Computed properties of Hf2Ru3Ni4 (C2/m)

This crystal was derived from Hf2Co3Ni4 (C2/m; itself a constructed crystal) by replacing Co by Ru.

The geometry is from PBEsol (VASP, 450 eV cutoff) under symmetry constraints. Values from the machine-learned potential PET-OMat-S follow a separate relaxation.

Computing times, on virtual CPUs of a shared Intel Xeon server
Method | k-points | One run
PBEsol (VASP) | 9×9×6 | 3.1 min on 8 CPUs
r2SCAN (VASP) | 9×9×6 | 11 min on 8 CPUs
PET-OMat-S | n/a | under 1 s on 1 CPU
One run is the wall time to compute the 9-atom cell from scratch, at fixed geometry with those k-points, plus any analysis of its bands, orbitals and charges, which differs between methods.

The properties listed below are for a state with no moment on Ni. The density of states is a broadened average over interpolated bands, and can be 20% or more from the value at the Fermi level itself.

data_Hf2Ru3Ni4
_symmetry_space_group_name_H-M 'C2/m'
_symmetry_Int_Tables_number 12
_cell_length_a 4.865
_cell_length_b 8.486
_cell_length_c 6.321
_cell_angle_alpha 90
_cell_angle_beta 107.04
_cell_angle_gamma 90
loop_
_atom_site_label
_atom_site_fract_x
_atom_site_fract_y
_atom_site_fract_z
Ru1 0 0 0
Ru2 0.25 0.25 0
Ni1 0.1323 0.1633 0.3517
Hf1 0.6117 0 0.2741

Method | Formation energy (eV/atom) | Volume per atom (Å³) | Bulk modulus (GPa) | Density of states at E_F (states/eV per atom)
PBEsol | −0.270 | 13.86 | n/a | 0.80
PET-OMat-S | −0.269 | 14.29 | 203 | n/a

It has no band gap in PBEsol, and the states at the Fermi level are mainly Ru d and Ni d.

At 0 K, PET-OMat-S finds no imaginary vibration in a supercell of 72 atoms.